Relaxed surfaces of B2CBeN4 (I-4)

Miller indices refer to the conventional cell with roughly a = 3.7 Å, c = 7.2 Å. A slab's termination, or an adsorbate's site, needn't be the most stable one. Unless it was free, the lattice is the bulk crystal's, which may come from another functional.

A (102) slab (16 B, 8 Be, 8 C and 32 N atoms), relaxed in r2SCAN with the first 32 atoms held:
64
Lattice="3.6206 0 0 0 10.2704 0 0 0 22.5312" pbc="T T F"
B 1.81 1.291 9.315
B 1.81 3.859 9.315
N 0.828 5.105 9.285
Be 1.81 6.426 9.315
N 0.9 7.798 9.293
C 1.81 8.994 9.315
N 0.982 10.248 9.278
N 0.91 2.554 9.402
Be 0 0.015 10.598
N 2.71 1.386 10.577
C 0 2.582 10.598
N 2.792 3.836 10.561
B 0 5.15 10.598
B 0 7.718 10.598
N 2.639 8.964 10.569
N 2.721 6.413 10.686
N 0.982 7.695 11.845
B 1.81 1.306 11.882
N 0.828 2.553 11.853
Be 1.81 3.874 11.882
N 0.9 5.245 11.861
C 1.81 6.441 11.882
B 1.81 9.009 11.882
N 0.91 0.002 11.97
N 2.792 1.284 13.129
N 2.639 6.412 13.136
N 2.71 9.104 13.145
C 0 0.03 13.166
B 0 2.597 13.166
B 0 5.165 13.166
Be 0 7.733 13.166
N 2.721 3.861 13.254
N 0.918 0.184 6.728
N 1.122 2.529 6.659
N 0.945 7.613 6.73
N 0.891 5.075 6.844
Be 1.686 9.005 6.795
C 1.599 1.306 6.993
B 1.658 3.832 6.985
B 1.617 6.397 6.977
N 2.799 6.368 7.937
B 0.035 7.703 7.943
N 2.656 1.253 7.984
Be 3.613 2.567 7.967
N 2.727 3.937 7.996
C 3.594 5.135 7.996
B 3.605 10.257 7.997
N 2.749 8.977 8.067
N 0.855 10.254 14.421
N 0.913 2.689 14.463
C 1.813 3.891 14.508
N 0.988 5.144 14.465
B 1.803 6.436 14.501
B 1.778 9.04 14.464
Be 1.829 1.325 14.556
N 0.936 7.744 14.588
C 3.434 7.779 15.43
B 3.471 0.04 15.527
B 3.411 2.58 15.544
N 2.611 3.812 15.705
Be 3.494 5.163 15.675
N 2.809 6.628 15.679
N 2.799 8.993 15.686
N 2.915 1.279 15.882

A (100) slab (12 B, 6 Be, 6 C and 24 N atoms), relaxed in r2SCAN:
48
Lattice="3.6206 0 0 0 7.2833 0 0 0 24.4353" pbc="T T F"
N 0.331 6.059 6.807
N 3.087 4.865 6.937
Be 1.675 5.543 7.568
B 3.433 7.243 7.68
B 2.299 1.427 7.807
C 3.499 3.967 7.813
N 2.686 2.829 8.324
N 1.101 0.844 8.556
N 0.88 4.502 8.652
N 2.65 6.422 8.742
Be 0.065 1.811 9.425
B 1.789 3.629 9.49
B 3.608 5.495 9.534
C 1.801 7.262 9.539
N 2.662 0.88 10.414
N 2.79 4.483 10.392
N 0.876 6.437 10.366
N 0.91 2.764 10.466
B 0 0.015 11.329
B 1.823 1.82 11.308
C 3.615 3.636 11.305
Be 1.803 5.46 11.313
N 2.712 2.782 12.137
N 0.992 0.863 12.221
N 0.818 4.505 12.214
N 2.719 6.423 12.299
Be 0.007 1.818 13.122
B 1.81 3.656 13.106
B 3.608 5.461 13.127
C 1.816 7.278 13.13
N 2.641 0.841 14.044
N 2.769 4.522 14.021
N 0.901 6.406 13.969
N 0.935 2.796 14.069
B 1.823 1.854 14.901
C 0.009 3.62 14.896
B 0.022 7.271 14.945
Be 1.745 5.453 15.01
N 2.781 2.78 15.693
N 0.93 0.861 15.784
N 0.709 4.485 15.879
N 2.745 6.47 16.111
C 1.932 0.326 16.623
B 3.132 5.068 16.628
B 1.998 3.602 16.755
Be 0.135 1.901 16.868
N 2.343 1.224 17.498
N 1.479 2.418 17.628

A (110) slab (8 B, 4 Be, 4 C and 16 N atoms), relaxed in r2SCAN with the first 16 atoms held:
32
Lattice="4.4515 0 0 -1.5067 4.1888 0 0 0 22.4891" pbc="T T F"
B 0 0 9.328
C 1.472 2.094 9.328
N 1.473 3.597 9.27
N 0.059 1.585 9.386
Be 2.226 0 10.608
N 2.212 1.645 10.558
B -0.753 2.094 10.608
N -0.834 3.645 10.659
N 0.001 1.502 11.83
C 0 0 11.888
B 1.472 2.094 11.888
N 1.532 3.679 11.946
N -0.767 3.74 13.118
B 2.226 0 13.168
N 2.145 1.551 13.219
Be -0.753 2.094 13.168
N 0.12 1.42 6.603
N 1.596 3.661 6.769
C 4.343 0.134 6.987
B 1.345 2.169 6.974
B 2.209 0.006 8.015
Be -0.75 2.089 7.982
N -0.758 3.726 7.959
N 2.156 1.546 8.083
N 1.477 3.601 14.421
B 0.003 0 14.533
C 1.476 2.096 14.507
N 0.078 1.568 14.579
B 3.554 2.246 15.48
N 2.25 1.648 15.611
Be 2.129 0.074 15.685
N -0.798 3.618 15.73

A (103) slab (24 B, 12 Be, 12 C and 48 N atoms), relaxed in r2SCAN with the first 34 atoms held:
96
Lattice="6.7848 0 0 1.9321 6.9787 0 0 0 25.5185" pbc="T T F"
Be 4.404 2.538 10.743
Be 5.37 6.027 10.743
N 5.946 3.055 10.991
N 6.912 6.544 10.991
C 6.83 1.866 11.247
C 7.796 5.355 11.247
N 1.458 2.334 11.457
N 2.424 5.824 11.457
B 2.471 1.194 11.751
B 3.437 4.684 11.751
N 3.889 1.736 12.085
N 4.855 5.225 12.085
B 4.898 0.522 12.255
B 5.864 4.012 12.255
N 6.343 1.141 12.471
N 7.309 4.63 12.471
Be 1.505 3.34 12.759
Be 2.471 6.829 12.759
N 2.082 0.368 13.008
N 3.048 3.857 13.008
C 3.932 2.668 13.263
C 4.898 6.158 13.263
N 5.345 3.137 13.473
N 6.311 6.626 13.473
B 6.358 1.997 13.767
B 7.324 5.486 13.767
N 0.991 2.538 14.101
N 1.957 6.027 14.101
B 2 1.325 14.272
B 2.966 4.814 14.272
N 3.445 1.943 14.487
N 4.411 5.433 14.487
Be 4.426 0.653 14.776
Be 5.392 4.142 14.776
Be 3.945 0.183 6.778
N 5.048 1.318 6.96
N 6.1 5.092 7.002
N 1.431 4.084 7.303
N 0.471 0.556 7.376
C 6.854 4.07 7.398
C 5.922 0.435 7.501
B 2.427 3.239 7.91
N 2.878 0.075 7.998
N 3.84 3.624 8.015
B 3.38 6.662 7.952
B 4.846 2.469 8.116
B 5.779 5.82 8.271
N 6.3 3.061 8.367
N 7.317 6.498 8.489
Be 0.519 1.774 8.637
Be 1.503 5.203 8.667
N 2.061 2.224 8.937
N 3.029 5.695 8.972
C 2.971 1.089 9.228
C 3.92 4.515 9.209
N 4.35 1.531 9.417
N 5.307 4.991 9.46
B 6.329 3.861 9.749
B 5.368 0.405 9.776
N 6.788 0.952 10.05
N 7.753 4.411 10.047
B 1.968 3.219 10.271
B 2.931 6.713 10.266
N 2.457 0.339 10.427
N 3.413 3.814 10.449
N 5.968 1.166 15.013
N 6.937 4.66 15.012
C 1.044 3.487 15.267
C 2.005 6.958 15.269
N 1.476 0.452 15.497
N 2.456 3.972 15.483
B 3.467 2.83 15.763
B 4.428 6.284 15.817
N 4.882 3.34 16.088
N 5.847 6.821 16.101
B 5.882 2.179 16.275
B 6.826 5.627 16.34
N 7.31 2.747 16.488
N 8.28 6.229 16.506
Be 1.503 1.466 16.888
Be 2.507 4.979 16.935
N 3.057 1.998 16.979
N 4.082 5.493 17.147
C 3.97 0.779 17.273
C 4.976 4.287 17.416
N 5.418 1.27 17.508
N 6.347 4.744 17.547
B 6.504 0.243 17.614
B 7.422 3.769 17.602
B 3.033 3.16 18.061
N 0.952 0.502 18.234
N 1.902 3.99 18.175
B 4.113 6.727 18.193
N 3.496 0.347 18.52
N 4.386 3.526 18.521
Be 4.685 1.967 18.775

A (102) slab (32 B, 16 Be, 16 C and 64 N atoms), relaxed in r2SCAN with the first 48 atoms held:
128
Lattice="7.2412 0 0 0 10.2704 0 0 0 23.815" pbc="T T F"
Be 0 0.015 10.598
Be 3.621 0.015 10.598
N 2.71 1.386 10.577
N 6.331 1.386 10.577
C 0 2.582 10.598
C 3.621 2.582 10.598
N 2.792 3.836 10.561
N 6.413 3.836 10.561
B 0 5.15 10.598
B 3.621 5.15 10.598
B 0 7.718 10.598
B 3.621 7.718 10.598
N 2.639 8.964 10.569
N 6.259 8.964 10.569
N 2.721 6.413 10.686
N 6.341 6.413 10.686
N 0.982 7.695 11.845
N 4.603 7.695 11.845
B 1.81 1.306 11.882
B 5.431 1.306 11.882
N 0.828 2.553 11.853
N 4.449 2.553 11.853
Be 1.81 3.874 11.882
Be 5.431 3.874 11.882
N 0.9 5.245 11.861
N 4.521 5.245 11.861
C 1.81 6.441 11.882
C 5.431 6.441 11.882
B 1.81 9.009 11.882
B 5.431 9.009 11.882
N 0.91 0.002 11.97
N 4.531 0.002 11.97
N 2.792 1.284 13.129
N 6.413 1.284 13.129
N 2.639 6.412 13.136
N 6.259 6.412 13.136
N 2.71 9.104 13.145
N 6.331 9.104 13.145
C 0 0.03 13.166
C 3.621 0.03 13.166
B 0 2.597 13.166
B 3.621 2.597 13.166
B 0 5.165 13.166
B 3.621 5.165 13.166
Be 0 7.733 13.166
Be 3.621 7.733 13.166
N 2.721 3.861 13.254
N 6.341 3.861 13.254
N 4.752 2.55 6.728
N 4.528 7.636 6.714
N 4.511 0.176 6.787
Be 5.313 9.021 6.78
B 5.288 3.88 6.944
N 4.47 5.1 6.851
B 5.163 6.405 6.936
C 5.222 1.299 6.984
N 6.799 8.97 7.44
B 3.174 0.06 7.545
N 6.654 4.051 7.541
C 3.189 5.164 7.525
B 3.317 7.678 7.525
Be 3.369 2.6 7.677
N 6.535 6.405 7.724
N 6.422 1.211 7.772
N 2.685 6.377 7.822
N 2.552 1.271 7.938
N 2.61 4.013 7.905
N 2.629 8.969 7.948
Be 0.03 2.591 7.99
B 7.204 7.762 8.049
B 7.192 10.2 8.046
C 7.096 5.178 8.104
B 1.825 1.293 9.221
B 1.795 3.883 9.204
N 0.762 5.13 9.202
Be 1.823 6.435 9.208
N 0.862 7.806 9.232
C 1.798 8.995 9.182
N 0.947 10.226 9.191
B 5.38 1.279 9.444
N 4.522 2.544 9.425
N 0.894 2.571 9.362
Be 5.339 6.45 9.408
N 4.543 7.869 9.392
N 4.716 10.225 9.359
N 4.587 5.074 9.452
B 5.24 3.858 9.626
C 5.205 9.022 9.628
C 1.63 3.899 14.104
B 1.652 6.459 14.201
B 1.593 9 14.169
N 1.014 2.751 14.295
N 0.822 10.239 14.343
Be 1.744 1.31 14.383
N 0.986 5.125 14.359
N 1.081 7.715 14.413
N 4.481 2.688 14.491
N 4.579 5.142 14.488
N 4.403 10.248 14.463
Be 5.449 1.308 14.568
C 5.429 3.876 14.57
B 5.432 6.454 14.567
B 5.416 9.018 14.583
N 4.487 7.727 14.659
B 3.494 10.252 15.642
B 3.557 2.619 15.711
C 3.559 7.772 15.745
N 6.175 3.809 15.788
N 6.304 6.572 15.8
Be 3.716 5.177 15.898
N 6.288 8.984 15.898
N 2.844 1.296 16.017
N 6.2 1.271 15.997
B 6.909 0.057 16.241
B 6.762 2.55 16.24
Be 7.005 5.152 16.18
N 3.012 6.641 16.229
C 6.833 7.731 16.242
N 3.1 8.983 16.197
N 3.113 3.768 16.376
C 1.575 1.36 16.758
N 0.962 2.569 16.898
B 1.762 3.861 16.88
B 1.598 6.462 16.897
N 0.972 0.197 16.981
N 0.752 7.679 16.997
Be 1.639 9.014 16.957
N 1.126 5.131 17.101

A (110) slab (16 B, 8 Be, 8 C and 32 N atoms), relaxed in r2SCAN:
64
Lattice="5.1203 0 0 0 7.2833 0 0 0 23.7765" pbc="T T F"
N 1.209 0.776 6.647
N 3.897 0.836 6.8
B 2.527 0.089 6.884
C 0.029 0.175 6.931
Be 1.282 2.235 7.412
N 2.481 6.031 7.388
B 3.85 2.193 7.578
N 0.03 6.246 7.599
N 2.637 2.808 7.905
Be 3.822 5.405 7.894
B 1.266 5.547 7.921
N 5.069 2.833 7.994
B 2.57 3.63 9.118
C 5.113 3.651 9.131
N 1.232 4.533 9.073
N 3.888 4.523 9.284
N 3.782 0.684 9.365
N 1.364 0.749 9.469
B 5.119 0.04 9.601
C 2.613 0.114 9.686
N 0.065 2.772 10.489
Be 1.281 5.403 10.539
B 1.279 1.85 10.579
Be 3.843 1.842 10.578
N 2.499 2.771 10.598
B 3.846 5.412 10.584
N 2.612 6.34 10.594
N 5.073 6.345 10.716
B 0.013 3.622 11.775
C 2.552 3.608 11.803
N 3.792 4.466 11.797
N 1.228 0.834 11.88
N 1.332 4.476 11.897
N 3.888 0.824 11.98
C 0.008 7.249 11.974
B 2.547 7.264 12.001
N 2.607 2.703 13.06
Be 1.279 1.761 13.238
B 3.835 1.77 13.192
N 5.068 2.698 13.183
B 1.281 5.491 13.198
Be 3.838 5.484 13.199
N 0.061 6.413 13.178
N 2.495 6.414 13.288
C 5.067 3.755 14.09
B 2.562 3.681 14.176
N 1.197 4.39 14.308
N 3.898 4.325 14.411
N 3.792 0.881 14.493
C 2.568 0.009 14.645
N 1.328 0.891 14.704
B 5.11 7.272 14.659
N 2.612 6.475 15.783
Be 3.858 1.763 15.883
B 1.294 1.906 15.856
N 5.044 6.45 15.871
N 2.53 2.604 16.177
B 3.83 5.834 16.199
N 0.08 2.389 16.388
Be 1.278 5.876 16.364
C 2.531 3.817 16.846
B 0.033 3.731 16.893
N 3.784 4.477 16.976
N 1.351 4.418 17.129
